Relaxed point defects in C2BN (Cm)

Each is one defect in a periodic cell, named by the atoms that it adds and removes. Nearby atoms may have rearranged, and its site needn't be the most stable one. Unless it was free, the lattice is the bulk crystal's, which may come from another functional.

One interstitial C atom (B24C49N24, charge -4), loosely relaxed in r2SCAN+rVV10:
97
Lattice="4.9893 0 8.4251 6.691 7.4657 0.0047 -6.691 7.4657 -0.0047" pbc="T T T"
C 0.128 0.129 0.148
C -0.177 7.593 0.085
B 0.018 2.628 0.198
B -0.128 5.129 0.17
B -0.109 10.071 0.171
B 0.009 12.573 0.199
C 3.066 3.603 1.176
N 2.984 6.072 1.246
C 3.166 11.05 1.203
N -3.618 6.056 1.272
N -3.641 8.593 1.266
N 3.22 8.588 1.302
C -0.447 7.601 1.505
C 6.489 7.595 1.543
N -0.327 2.605 1.602
N -0.441 5.136 1.589
N -0.389 10.058 1.598
N -0.302 12.592 1.612
C 2.918 2.385 1.916
C 2.885 4.843 1.891
C 3.032 9.821 1.931
C 2.988 12.268 1.926
B -3.791 7.328 1.994
B 2.943 7.313 1.978
C -0.56 6.379 2.239
C -0.534 8.819 2.243
B -0.532 3.869 2.307
C 6.275 6.373 2.279
C 6.268 8.821 2.264
B -0.499 11.325 2.318
C 2.636 2.378 3.299
C 2.612 4.812 3.279
C 2.726 9.834 3.302
C 2.739 12.261 3.308
N -4.065 7.322 3.386
N 2.624 7.323 3.381
C -0.777 6.386 3.627
C 5.967 6.38 3.638
C -0.755 8.811 3.633
C 5.929 8.821 3.617
N -0.811 3.873 3.705
N -0.777 11.323 3.713
C 2.49 3.592 3.979
C 2.603 11.046 3.993
B 2.447 1.099 4.089
B 2.46 6.077 4.055
B 2.526 8.56 4.071
B 2.584 13.535 4.102
C -0.88 7.596 4.329
C 5.784 7.61 4.331
B -0.927 5.112 4.398
B 5.799 5.103 4.418
B -0.896 10.082 4.406
B 5.742 10.09 4.39
C 2.216 3.591 5.396
C 2.342 11.038 5.413
N 2.175 6.058 5.475
N 2.216 8.578 5.479
N 8.809 8.587 5.486
N 2.397 13.485 5.498
C -1.108 7.591 5.747
C 5.472 7.639 5.708
N 5.548 2.595 5.832
N 5.548 5.109 5.82
N 5.445 10.079 5.799
N 5.532 12.598 5.824
C 2.077 2.35 6.124
C 2.063 4.808 6.125
C 2.122 9.82 6.136
C 2.246 12.256 6.133
B 2.035 7.318 6.195
B 8.53 7.262 6.325
C 5.312 8.821 6.446
B 5.401 3.874 6.538
C -1.236 6.373 6.486
C -1.226 8.816 6.488
B 5.347 11.331 6.537
C 5.765 6.421 6.563
C 7.149 6.688 6.97
C 1.79 4.801 7.503
C 8.606 4.814 7.511
C 1.811 9.843 7.497
C 8.604 9.835 7.531
N 1.726 7.326 7.587
N 9.115 7.355 7.745
C 4.996 8.821 7.83
C 5.251 1.344 7.873
N 5.099 3.868 7.942
C 4.993 6.395 7.853
N 5.085 11.332 7.936
C 5.249 13.844 7.872
B 8.186 6.188 8.132
C 1.726 3.578 8.197
C 1.702 11.074 8.182
B 1.614 6.076 8.272
B 8.675 8.536 8.327
B 1.614 8.573 8.271

One interstitial C atom (B24C49N24, charge +3, atomic moments summing to 0.6 μB), loosely relaxed in r2SCAN+rVV10:
97
Lattice="4.9893 0 8.4251 6.691 7.4657 0.0047 -6.691 7.4657 -0.0047" pbc="T T T"
C -0.021 14.761 0.034
B -0.111 2.312 0.108
C 0.142 7.324 0.111
B -0.009 9.784 0.133
B -0.022 12.269 0.128
B -0.041 4.759 0.162
C 2.991 3.908 1.241
N -3.571 6.375 1.341
N -3.641 8.915 1.335
C 3.168 11.378 1.261
N 3.078 6.379 1.351
N 3.148 8.915 1.355
N -0.376 2.294 1.53
C -0.235 7.298 1.473
C 6.392 7.295 1.456
N -0.317 9.758 1.539
N -0.32 12.299 1.537
N -0.355 4.821 1.552
C 2.903 2.679 1.976
C 2.901 5.137 1.98
C 3.01 10.151 1.991
C 3.005 12.599 1.982
B -3.761 7.637 2.057
B 2.986 7.653 2.085
C -0.421 6.06 2.2
C 6.261 6.066 2.186
C -0.433 8.531 2.19
C 6.225 8.528 2.183
B -0.484 11.029 2.25
B -0.513 3.553 2.266
C 2.655 2.698 3.36
C 2.684 5.127 3.361
N -4.054 7.641 3.448
C 2.716 10.166 3.366
C 2.717 12.588 3.357
N 2.698 7.65 3.476
C -0.697 6.084 3.568
C 6.022 6.082 3.57
C -0.73 8.513 3.557
C 5.978 8.518 3.561
N -0.801 11.022 3.631
N -0.757 3.561 3.663
C 2.541 3.907 4.049
C 2.581 11.377 4.043
B 2.502 1.419 4.131
B 2.556 6.402 4.148
B 2.541 8.896 4.139
B 2.515 13.863 4.117
B -0.872 4.803 4.34
B 5.814 4.791 4.323
C -0.845 7.3 4.251
C 5.895 7.307 4.258
B -0.934 9.783 4.322
B 5.82 9.785 4.342
C 2.247 11.386 5.45
C 2.298 3.914 5.473
N 8.875 6.368 5.538
N 2.247 1.45 5.55
N 2.299 6.382 5.567
N 2.23 8.934 5.564
N 5.566 4.803 5.733
C -1.145 7.293 5.662
C 5.707 7.318 5.669
N -1.228 9.755 5.736
N 5.576 9.757 5.774
N 5.546 12.297 5.763
C 2.011 12.602 6.117
C 2.154 2.69 6.199
C 2.177 5.138 6.207
C 2.068 10.155 6.185
B 2.11 7.643 6.288
B 8.787 7.657 6.264
C 5.768 6.045 6.408
C -1.281 6.066 6.394
C -1.334 8.516 6.382
C 5.519 8.528 6.413
B 5.333 3.553 6.459
B 5.409 11.033 6.488
C 6.844 5.855 7.45
C 8.089 5.106 7.464
C 1.917 5.127 7.586
C 1.776 10.173 7.577
C 8.595 10.169 7.587
N 1.828 7.648 7.676
N 8.565 7.662 7.678
C 5.072 1.04 7.763
C 5.225 8.5 7.802
C 5.127 13.547 7.779
N 5.025 3.557 7.857
C 5.458 6.037 7.916
N 5.108 11.025 7.876
C 1.765 3.912 8.272
C 8.196 3.881 8.262
B 1.714 6.4 8.357
B 8.24 6.466 8.356
B 1.653 8.885 8.355
B 8.45 8.906 8.371

One interstitial C atom (B24C49N24, charge -1, atomic moments summing to 0.6 μB), loosely relaxed in r2SCAN+rVV10:
97
Lattice="4.9893 0 8.4251 6.691 7.4657 0.0047 -6.691 7.4657 -0.0047" pbc="T T T"
B -3.396 6.244 0.008
B 3.394 6.246 0.033
B -3.343 8.738 0.013
B 3.387 8.731 0.029
B -0.071 12.414 0.034
B -0.028 2.469 0.062
B -0.081 4.954 0.064
B -0.048 9.928 0.054
C 3.122 3.76 1.36
N -3.698 6.223 1.412
N 3.075 6.224 1.441
C -0.296 7.448 1.4
C 6.393 7.442 1.374
N -3.606 8.761 1.429
N 3.096 8.754 1.441
C 3.107 11.22 1.355
N -0.411 12.44 1.435
N -0.3 2.45 1.479
N -0.334 4.983 1.482
N -0.325 9.907 1.472
C 6.117 6.219 2.045
C 2.975 2.534 2.085
C 2.951 4.978 2.086
C -0.447 6.224 2.126
C -0.426 8.668 2.128
C 6.301 8.674 2.139
C 2.979 9.999 2.087
C 2.897 12.441 2.078
B -0.453 3.712 2.2
B -3.811 7.493 2.152
B 2.931 7.489 2.159
B -0.459 11.17 2.203
C 5.658 6.207 3.398
C 2.563 12.436 3.432
C 2.713 2.543 3.464
C 2.657 4.968 3.458
C -0.715 6.233 3.502
N -4.123 7.5 3.52
C -0.679 8.662 3.508
C 6.139 8.655 3.513
C 2.73 10.014 3.467
N -0.717 3.706 3.598
N 2.642 7.491 3.555
N -0.602 11.177 3.608
C 2.548 3.753 4.148
C 7.073 6.226 4.123
C 2.528 11.231 4.137
B 2.51 1.258 4.221
B 2.486 6.243 4.229
C -0.831 7.447 4.193
C 6.03 7.385 4.216
B 2.532 8.739 4.238
B 2.024 13.716 4.152
B -0.882 4.953 4.272
B 5.963 5.006 4.301
B -0.805 9.949 4.28
B 5.896 9.918 4.285
N 2.227 1.287 5.646
C 2.248 3.754 5.563
N 2.191 6.221 5.641
C -1.108 7.449 5.608
C 5.555 7.427 5.635
N 2.215 8.761 5.645
C 2.244 11.23 5.562
N 5.559 2.45 5.698
N 5.469 4.977 5.713
N 5.571 9.899 5.694
N 5.538 12.442 5.692
N 2.267 13.686 5.674
C 2.109 2.526 6.29
C 2.076 4.974 6.288
C -1.276 6.221 6.328
C 5.419 8.647 6.338
C -1.257 8.677 6.333
C 2.103 10.011 6.289
C 2.133 12.461 6.301
B 5.358 3.724 6.41
C 5.355 6.21 6.353
B 2.043 7.491 6.361
B 8.815 7.474 6.38
B 5.391 11.165 6.402
C 5.155 1.195 7.713
C 1.791 4.967 7.664
C 8.566 4.972 7.692
C 5.06 6.232 7.722
C 5.116 8.652 7.715
C 1.838 10.012 7.672
C 8.533 10.006 7.676
C 5.121 13.695 7.702
N 5.062 3.713 7.81
N 1.742 7.49 7.751
N 8.537 7.489 7.783
N 5.086 11.171 7.793
C 1.684 3.752 8.358
C -1.69 7.445 8.387
C 4.959 7.446 8.406
C 1.716 11.222 8.365

One interstitial C atom (B24C49N24, charge -3, atomic moments summing to 0.5 μB), loosely relaxed in r2SCAN+rVV10:
97
Lattice="4.9893 0 8.4251 6.691 7.4657 0.0047 -6.691 7.4657 -0.0047" pbc="T T T"
C 0.1 0.128 0.127
C -0.154 7.586 0.083
B 0.012 2.624 0.192
B -0.13 5.123 0.169
B -0.08 10.069 0.171
B 0.004 12.571 0.197
C 3.072 3.603 1.184
N 2.968 6.069 1.245
C 3.162 11.055 1.207
N -3.605 6.06 1.281
N -3.632 8.598 1.275
N 3.197 8.594 1.305
C -0.434 7.597 1.502
C 6.463 7.596 1.534
N -0.332 2.599 1.596
N -0.438 5.133 1.587
N -0.377 10.06 1.594
N -0.303 12.595 1.608
C 2.922 2.388 1.918
C 2.879 4.842 1.893
C 3.018 9.824 1.933
C 2.995 12.272 1.934
B -3.779 7.33 2.005
B 2.922 7.314 1.977
C -0.557 6.376 2.234
C -0.527 8.816 2.238
C 6.245 8.819 2.248
B -0.533 3.867 2.307
C 6.268 6.375 2.269
B -0.497 11.324 2.315
C 2.629 2.38 3.302
C 2.605 4.812 3.283
C 2.716 9.837 3.306
C 2.753 12.265 3.318
N -4.067 7.325 3.394
N 2.611 7.323 3.381
C -0.782 6.384 3.622
C 5.971 6.384 3.634
C -0.755 8.809 3.624
C 5.902 8.819 3.605
N -0.81 3.87 3.703
N -0.779 11.326 3.71
C 2.481 3.594 3.978
C 2.611 11.047 4.002
B 2.438 1.102 4.093
B 2.451 6.081 4.06
B 2.517 8.561 4.073
B 2.595 13.537 4.112
C -0.887 7.595 4.316
C 5.766 7.61 4.317
B -0.931 5.109 4.394
B 5.814 5.106 4.42
B -0.899 10.084 4.401
B 5.728 10.088 4.384
C 2.206 3.595 5.399
C 2.361 11.037 5.421
N 2.177 6.058 5.481
N 2.223 8.579 5.485
N 8.805 8.59 5.493
N 2.411 13.488 5.51
C -1.123 7.594 5.74
C 5.445 7.635 5.696
N 5.544 2.591 5.825
N 5.578 5.11 5.823
N 5.433 10.077 5.792
N 5.524 12.598 5.82
C 2.075 2.355 6.127
C 2.061 4.81 6.131
C 2.145 9.821 6.141
C 2.273 12.256 6.147
B 2.049 7.319 6.203
B 8.541 7.262 6.325
C 5.29 8.821 6.431
B 5.413 3.874 6.541
C -1.249 6.374 6.475
C -1.241 8.814 6.473
B 5.347 11.33 6.532
C 5.75 6.421 6.559
C 7.156 6.674 6.962
C 1.795 4.807 7.51
C 8.646 4.804 7.525
C 1.842 9.843 7.508
C 8.601 9.841 7.536
N 1.745 7.329 7.596
C 4.983 6.387 7.849
N 9.092 7.362 7.754
C 5.034 8.815 7.825
C 5.231 1.341 7.863
N 5.105 3.864 7.94
N 5.099 11.329 7.935
C 5.226 13.847 7.862
B 8.192 6.173 8.137
C 1.724 3.583 8.202
C 1.731 11.07 8.188
B 1.632 6.081 8.282
B 8.661 8.546 8.335
B 1.634 8.574 8.281

One interstitial N atom (B24C48N25, charge +1), loosely relaxed in r2SCAN+rVV10:
97
Lattice="4.9893 0 8.4251 6.691 7.4657 0.0047 -6.691 7.4657 -0.0047" pbc="T T T"
C -0.012 7.457 0.142
B -0.096 2.488 0.223
B -0.153 4.975 0.202
C 6.692 7.464 0.163
B 0.008 9.942 0.248
B 0.034 12.436 0.26
C 3.094 11.212 1.139
C 3.115 3.749 1.166
N -3.511 6.206 1.249
N -3.6 8.747 1.245
N 3.076 6.215 1.255
N 3.06 8.758 1.255
C -0.355 7.455 1.547
N -0.398 2.467 1.635
N -0.546 5.006 1.605
C 6.401 7.466 1.574
N -0.304 9.912 1.663
N -0.272 12.46 1.669
C 3.09 12.433 1.85
C 2.95 2.525 1.891
C 2.951 4.969 1.895
C 2.95 9.991 1.885
B -3.708 7.488 1.981
B 2.911 7.477 1.973
C -0.69 6.24 2.203
C 6.275 6.24 2.308
C -0.476 8.682 2.288
C 6.228 8.689 2.296
B -0.604 3.723 2.357
B -0.43 11.192 2.384
C 2.646 2.535 3.259
C 2.664 4.958 3.268
C 2.654 10.008 3.269
C 3.113 12.386 3.288
N -3.983 7.488 3.366
N 2.607 7.482 3.362
C -1.217 6.3 3.551
C 5.993 6.252 3.682
C -0.709 8.673 3.683
C 5.994 8.676 3.679
N -0.825 3.727 3.755
N -0.701 11.195 3.779
B 2.49 1.26 4.038
C 2.518 3.744 3.953
N -2.461 5.611 3.972
B 2.494 6.232 4.041
B 2.473 8.725 4.043
C 2.721 11.184 4.001
B 2.879 13.757 4.168
C -1.038 7.495 4.345
C 5.861 7.463 4.371
B -1.22 4.914 4.482
B 5.824 4.976 4.455
B 5.834 9.95 4.456
B -0.846 9.954 4.462
C 2.242 3.745 5.369
C 2.409 11.221 5.4
N 2.222 1.279 5.459
N 2.218 6.213 5.455
N 2.253 8.754 5.465
N 2.291 13.68 5.504
C -1.227 7.461 5.764
C 5.572 7.464 5.785
N 5.499 2.463 5.863
N 5.507 5.002 5.861
N 5.585 9.927 5.88
N 5.621 12.463 5.93
C 2.092 2.52 6.094
C 2.099 4.967 6.093
C 2.172 9.993 6.116
C 2.209 12.45 6.136
B 2.087 7.479 6.178
B 8.759 7.48 6.195
C -1.279 6.228 6.524
C 5.388 6.24 6.504
C -1.327 8.691 6.503
C 5.443 8.686 6.517
B 5.335 3.735 6.577
B 5.483 11.188 6.627
C 1.828 4.959 7.47
C 8.567 4.963 7.506
C 1.862 10 7.484
C 8.492 9.997 7.472
N 1.804 7.483 7.571
N 8.451 7.485 7.585
C 5.104 1.211 7.886
C 5.076 6.248 7.876
C 5.164 8.672 7.895
C 5.177 13.717 7.912
N 5.014 3.732 7.964
N 5.172 11.189 8.014
C 1.664 3.744 8.143
B 1.685 6.235 8.237
C 1.727 11.213 8.177
B 8.353 6.239 8.268
B 1.67 8.728 8.255
B 8.319 8.729 8.255

One interstitial N atom (B24C48N25, charge +3), loosely relaxed in r2SCAN+rVV10:
97
Lattice="4.9893 0 8.4251 6.691 7.4657 0.0047 -6.691 7.4657 -0.0047" pbc="T T T"
B 0.001 5.104 0.015
B -3.397 6.074 0.054
B 3.442 6.089 0.09
B -3.347 8.56 0.064
B 3.373 8.551 0.077
C -0.283 7.605 1.317
C 6.424 7.604 1.311
N -0.301 2.605 1.398
C 3.139 3.588 1.398
N -0.327 5.137 1.414
N -0.324 10.065 1.41
C 3.06 11.046 1.38
N -0.326 12.605 1.403
N -3.67 6.048 1.475
N 3.125 6.051 1.498
N -3.624 8.591 1.482
N 3.085 8.589 1.495
C -0.445 6.374 2.048
C 6.261 6.368 2.048
C -0.433 8.833 2.05
C 6.26 8.837 2.029
C 2.968 2.358 2.128
B -0.48 3.865 2.125
C 2.987 4.819 2.132
C 2.93 9.82 2.121
B -0.472 11.335 2.128
C 2.919 12.278 2.119
B -3.804 7.314 2.201
B 2.942 7.321 2.211
C -0.73 6.389 3.418
C 6.003 6.388 3.427
C -0.691 8.816 3.431
C 5.962 8.828 3.4
C 2.689 2.374 3.509
N -0.791 3.871 3.513
C 2.689 4.806 3.503
C 2.659 9.837 3.498
N -0.74 11.331 3.519
C 2.689 12.264 3.504
N -4.089 7.316 3.591
N 2.626 7.322 3.599
C -0.847 7.603 4.117
C 5.845 7.613 4.065
C 2.54 3.59 4.191
B -0.932 5.11 4.194
B 5.842 5.102 4.216
B -0.863 10.092 4.203
B 5.761 10.097 4.189
C 2.549 11.049 4.192
B 2.468 1.097 4.28
B 2.498 6.078 4.281
B 2.488 8.56 4.276
B 2.525 13.533 4.284
C -1.132 7.607 5.522
C 5.731 7.675 5.533
N 5.552 2.59 5.624
C 2.224 3.589 5.593
N -1.218 5.148 5.609
N 5.589 5.09 5.622
N 5.446 10.096 5.613
C 2.297 11.044 5.605
N 2.195 6.054 5.692
N 2.226 8.587 5.699
N 8.824 8.608 5.677
N 2.294 13.485 5.703
N 6.893 7.074 6.101
C 2.039 2.355 6.314
B 5.417 3.857 6.344
C 2.058 4.816 6.328
C 5.709 6.329 6.324
C -1.303 6.373 6.257
C -1.264 8.83 6.258
C 5.373 8.898 6.273
C 2.121 9.818 6.341
B 5.305 11.358 6.338
C 2.17 12.277 6.338
B 2.049 7.318 6.416
B 8.41 7.294 6.375
C 5.171 1.35 7.643
C 5.134 8.836 7.644
C 5.129 13.853 7.636
N 5.141 3.87 7.749
C 1.754 4.803 7.696
C 8.575 4.804 7.73
C 5.21 6.387 7.695
C 1.848 9.837 7.717
C 8.449 9.833 7.708
N 5.041 11.341 7.728
N 1.749 7.318 7.805
N 8.566 7.324 7.854
C 5.016 0.133 8.329
C 5.027 7.6 8.34
B 4.996 2.629 8.414
B 4.926 10.101 8.413
C 8.313 11.049 8.389
C 1.725 11.058 8.409
B 4.929 12.581 8.409

One interstitial N atom (B24C48N25, charge -1), loosely relaxed in r2SCAN+rVV10:
97
Lattice="4.9893 0 8.4251 6.691 7.4657 0.0047 -6.691 7.4657 -0.0047" pbc="T T T"
C 0.063 0.086 0.041
C 0.037 7.553 0.029
B -0.029 2.57 0.11
B -0.03 5.06 0.117
B -0.004 10.045 0.11
B 0.035 12.531 0.125
C 2.982 11.112 1.248
C 3.085 3.658 1.289
N -3.531 6.113 1.388
N 3.008 6.121 1.362
N -3.612 8.659 1.373
N 2.951 8.654 1.351
N -0.319 2.547 1.523
N -0.285 5.089 1.529
C -0.195 7.556 1.455
C 6.42 7.552 1.451
N -0.283 10.024 1.523
N -0.295 12.555 1.53
C 2.925 2.436 2.018
C 2.915 4.879 2.013
C 2.818 9.891 1.986
C 2.997 12.321 1.984
B -3.737 7.39 2.109
B 2.835 7.385 2.077
C -0.315 6.337 2.198
C 6.26 6.331 2.179
C -0.35 8.779 2.179
C 6.246 8.773 2.174
B -0.447 11.284 2.243
B -0.49 3.82 2.251
C 2.602 2.454 3.383
C 2.642 4.874 3.39
C 2.505 9.892 3.357
C 3.035 12.213 3.395
C 5.962 6.34 3.55
N -4.095 7.416 3.476
N 2.582 7.388 3.476
N -0.846 3.817 3.612
C -0.528 6.348 3.575
C -0.579 8.771 3.563
C 5.966 8.768 3.551
N -0.737 11.286 3.638
B 2.393 1.181 4.147
C 2.485 3.664 4.075
B 2.401 8.626 4.15
C 2.551 11.082 4.081
N 4.013 12.958 4.072
B 2.467 6.146 4.164
C 5.826 7.553 4.237
B -1.197 5.117 4.271
B 5.797 5.064 4.323
C -0.66 7.555 4.261
B -0.818 10.04 4.327
B 5.773 10.057 4.31
B 2.888 13.745 4.34
C 2.199 3.665 5.49
C 2.295 11.127 5.502
N 2.219 6.128 5.585
N 2.216 8.665 5.582
N 8.807 8.667 5.574
N 2.168 13.607 5.611
N 5.571 2.547 5.743
N 5.51 5.084 5.736
C -0.994 7.547 5.676
C 5.542 7.553 5.654
N 5.525 10.021 5.74
N -1.002 5.089 5.789
C 2.017 2.441 6.21
C 2.079 4.885 6.225
C 2.112 9.908 6.234
C 2.105 12.359 6.231
B 2.085 7.397 6.306
B 8.637 7.398 6.301
C -1.132 6.313 6.416
C 5.392 6.329 6.384
C -1.209 8.762 6.39
C 5.403 8.782 6.379
B 5.376 3.812 6.458
B 5.457 11.303 6.471
C 1.806 4.874 7.601
C 8.486 4.872 7.609
C 1.837 9.913 7.612
C 8.406 9.912 7.584
N 1.829 7.394 7.707
N 8.343 7.397 7.691
C 5.172 1.297 7.77
N 5.077 3.816 7.849
C 5.138 6.337 7.764
C 5.15 8.766 7.763
C 5.245 13.805 7.794
N 5.147 11.288 7.867
C 1.681 11.127 8.296
C 8.291 11.122 8.268
B 1.689 6.149 8.387
B 8.265 6.147 8.37
B 1.676 8.638 8.386
B 8.212 8.64 8.361

One interstitial N atom (B24C48N25, charge -3), loosely relaxed in r2SCAN+rVV10:
97
Lattice="4.9893 0 8.4251 6.691 7.4657 0.0047 -6.691 7.4657 -0.0047" pbc="T T T"
C 0.042 0.113 0.038
C 0.052 7.582 0.039
B -0.026 2.596 0.112
B -0.033 5.089 0.12
B 0.008 10.074 0.125
B 0.015 12.557 0.126
C 3.108 3.637 1.287
N -3.65 6.099 1.349
C 3.057 11.105 1.269
N 3.062 6.106 1.367
N -3.628 8.635 1.36
N 3.057 8.623 1.363
N -0.303 2.57 1.527
N -0.292 5.114 1.531
C -0.191 7.585 1.462
C 6.41 7.577 1.451
N -0.277 10.057 1.534
N -0.319 12.585 1.53
C 2.948 2.413 2.022
C 2.955 4.856 2.021
C 2.919 9.864 2.015
C 2.911 12.304 1.963
B -3.799 7.371 2.085
B 2.91 7.363 2.078
C -0.33 6.367 2.2
C 6.245 6.357 2.183
C -0.347 8.807 2.188
C 6.257 8.796 2.179
B -0.461 11.315 2.246
B -0.473 3.842 2.257
C 2.656 2.432 3.389
C 2.683 4.85 3.396
C 2.597 9.869 3.377
C 2.818 12.29 3.416
N -4.102 7.402 3.462
N 2.628 7.362 3.48
N -0.799 3.833 3.62
C -0.562 6.367 3.574
C 5.951 6.364 3.554
C -0.59 8.798 3.57
C 5.984 8.795 3.557
N -0.78 11.314 3.635
B 2.461 1.152 4.147
C 2.536 3.64 4.084
C 2.438 11.061 4.085
N 4 12.882 4.054
B 2.498 6.122 4.164
C 5.835 7.579 4.241
B 2.456 8.605 4.155
B 2.756 13.604 4.228
B -1.244 5.128 4.252
B 5.771 5.089 4.323
C -0.684 7.578 4.259
B -0.839 10.067 4.329
B 5.797 10.081 4.316
C 2.25 3.641 5.501
C 2.161 11.094 5.474
N 2.228 6.104 5.581
N 2.2 8.63 5.574
N 8.874 8.642 5.58
N 2.109 13.581 5.59
N 5.549 2.573 5.745
N 5.491 5.113 5.738
C -1.018 7.57 5.674
C 5.55 7.582 5.657
N 5.531 10.049 5.746
N -1.023 5.115 5.788
C 2.083 2.413 6.221
C 2.107 4.852 6.226
C 2.062 9.877 6.233
C 2.02 12.337 6.22
B 2.071 7.37 6.295
B 8.687 7.359 6.292
C -1.165 6.335 6.413
C 5.394 6.361 6.39
C -1.225 8.783 6.389
C 5.413 8.809 6.389
B 5.362 3.839 6.458
B 5.45 11.333 6.474
C 8.466 4.848 7.603
C 1.821 4.851 7.604
C 1.823 9.886 7.607
C 8.492 9.887 7.601
N 1.798 7.375 7.692
N 8.417 7.369 7.696
C 5.159 1.325 7.771
C 5.144 6.364 7.77
C 5.164 8.797 7.772
C 5.207 13.831 7.792
N 5.072 3.845 7.851
N 5.149 11.314 7.873
C 1.664 3.635 8.28
C 1.677 11.096 8.307
B 1.647 6.126 8.374
B 8.304 6.119 8.368
B 1.66 8.616 8.374
B 8.313 8.611 8.378

One interstitial N atom (B24C48N25, charge -2, atomic moments summing to 0.6 μB), loosely relaxed in r2SCAN+rVV10:
97
Lattice="4.9893 0 8.4251 6.691 7.4657 0.0047 -6.691 7.4657 -0.0047" pbc="T T T"
C 0.049 0.1 0.032
C 0.049 7.571 0.026
B -0.03 2.583 0.101
B -0.031 5.077 0.109
B 0.014 10.062 0.114
B 0.028 12.546 0.12
C 3.091 3.648 1.296
C 3.037 11.111 1.265
N -3.62 6.106 1.366
N 3.039 6.115 1.378
C 6.415 7.566 1.444
N -3.634 8.646 1.371
N 3.023 8.642 1.37
N -0.311 2.562 1.515
N -0.29 5.102 1.52
C -0.19 7.573 1.451
N -0.271 10.041 1.524
N -0.305 12.571 1.524
C 2.931 2.424 2.023
C 2.935 4.867 2.025
C 2.885 9.883 2.014
C 2.936 12.315 1.976
B -3.794 7.379 2.099
B 2.886 7.378 2.091
B -0.483 3.832 2.247
C 6.254 6.346 2.173
C -0.326 6.353 2.188
C -0.346 8.793 2.178
C 6.253 8.788 2.168
B -0.448 11.301 2.239
C 2.633 2.441 3.392
C 2.667 4.861 3.402
C 2.571 9.879 3.385
C 2.864 12.283 3.421
C 5.959 6.355 3.545
N -4.117 7.407 3.469
N 2.617 7.376 3.491
C 5.98 8.782 3.546
N -0.822 3.826 3.609
C -0.553 6.357 3.563
C -0.585 8.784 3.56
N -0.753 11.3 3.631
C 2.516 3.649 4.085
C 2.483 11.071 4.095
N 4.005 12.914 4.062
B 2.435 1.161 4.154
B 2.489 6.134 4.173
C 5.835 7.569 4.232
B 2.442 8.615 4.168
B -1.232 5.123 4.252
B 5.788 5.078 4.315
C -0.68 7.564 4.251
B -0.828 10.053 4.321
B 5.79 10.071 4.305
B 2.783 13.633 4.255
C 2.236 3.649 5.504
C 2.21 11.11 5.497
N 2.228 6.114 5.591
C 5.551 7.57 5.649
N 2.208 8.647 5.592
N 8.854 8.649 5.586
N 2.126 13.585 5.604
N 5.558 2.561 5.737
N 5.502 5.101 5.728
C -1.011 7.559 5.666
N 5.536 10.038 5.736
N -1.011 5.103 5.781
C 2.066 2.421 6.223
C 2.1 4.865 6.232
C 2.078 9.894 6.242
C 2.043 12.348 6.233
B 2.077 7.381 6.31
B 8.674 7.371 6.302
B 5.369 3.828 6.45
C -1.152 6.325 6.405
C 5.396 6.347 6.38
C -1.222 8.773 6.381
C 5.418 8.798 6.376
B 5.46 11.32 6.467
C 1.818 4.86 7.608
C 8.464 4.863 7.616
C 1.82 9.898 7.619
C 8.471 9.895 7.602
N 1.806 7.383 7.707
N 8.394 7.381 7.702
C 5.161 1.311 7.761
N 5.074 3.832 7.842
C 5.144 6.355 7.759
C 5.168 8.785 7.761
C 5.224 13.819 7.784
N 5.157 11.303 7.865
C 1.647 3.642 8.279
C 1.668 11.112 8.306
B 1.657 6.134 8.383
B 8.285 6.135 8.382
B 1.657 8.626 8.387
B 8.283 8.622 8.382

B in place of one N atom (B25C48N23, charge +2), loosely relaxed in r2SCAN+rVV10:
96
Lattice="4.9893 0 8.4251 6.691 7.4657 0.0047 -6.691 7.4657 -0.0047" pbc="T T T"
C -3.181 3.724 0.043
B -3.397 6.195 0.079
B 3.296 6.195 0.076
B -3.408 8.683 0.07
B 3.481 8.672 0.126
B -0.544 2.405 1.32
C 6.421 7.411 1.32
C -0.236 7.519 1.313
C 3.014 3.706 1.399
N -0.474 5.098 1.36
N -0.204 9.954 1.41
C 3.18 11.178 1.441
N -0.221 12.449 1.412
N -3.659 6.173 1.498
N 3.009 6.17 1.491
N -3.688 8.709 1.485
N 3.102 8.706 1.512
C -0.452 6.316 2.032
C 2.881 2.482 2.128
B -0.638 3.88 2.079
C 2.872 4.931 2.13
C 6.327 6.197 2.058
C 6.314 8.61 2.053
C -0.347 8.726 2.055
B -0.365 11.196 2.141
B -3.816 7.446 2.213
B 2.885 7.434 2.22
C 3.005 9.944 2.165
C 2.955 12.406 2.155
C -0.683 6.301 3.426
C 6.069 6.256 3.436
C -0.621 8.713 3.438
C 6.044 8.672 3.426
C 2.634 2.496 3.514
N -0.811 3.787 3.495
C 2.609 4.917 3.511
C 2.7 9.959 3.531
N -0.662 11.214 3.534
C 2.669 12.389 3.529
N -4.084 7.444 3.61
N 2.599 7.433 3.614
C -0.781 7.508 4.127
C 5.918 7.469 4.134
C 2.495 3.705 4.202
B -0.856 5.026 4.195
B 5.907 4.985 4.221
B -0.812 9.976 4.214
B 5.836 9.986 4.174
C 2.551 11.174 4.219
B 2.496 1.221 4.291
B 2.454 6.186 4.286
B 2.487 8.677 4.297
B 2.489 13.665 4.299
C 5.657 7.485 5.543
N 5.528 2.495 5.623
C 2.273 3.697 5.631
N -1.076 5.042 5.626
N 5.619 5.03 5.629
C -1.073 7.505 5.552
N 5.621 9.962 5.601
C 2.241 11.171 5.627
N 2.285 1.251 5.727
N 2.188 6.154 5.718
N 8.909 6.176 5.721
N 2.187 8.7 5.709
B 5.305 3.779 6.311
C -1.238 6.27 6.261
C 5.483 6.265 6.27
C -1.285 8.737 6.265
C 5.516 8.718 6.26
B 5.472 11.223 6.336
C 2.232 2.478 6.365
C 2.108 4.927 6.36
B 2.023 7.437 6.432
B 8.789 7.436 6.447
C 2.066 9.943 6.35
C 2.075 12.395 6.353
C 4.839 1.233 7.588
N 4.695 3.789 7.589
C 5.163 6.279 7.634
C 5.254 8.707 7.638
C 5.156 13.741 7.641
C 1.818 4.911 7.749
C 8.45 4.92 7.725
C 1.757 9.958 7.721
N 5.214 11.22 7.735
N 1.715 7.435 7.819
N 8.491 7.446 7.839
C 8.915 9.96 7.83
B 4.092 2.536 8.035
B 4.771 5.013 8.347
C 5.062 7.495 8.326
C 11.581 7.469 8.312
C 8.298 3.707 8.41
B 5.076 9.976 8.421
B 5.049 12.452 8.42
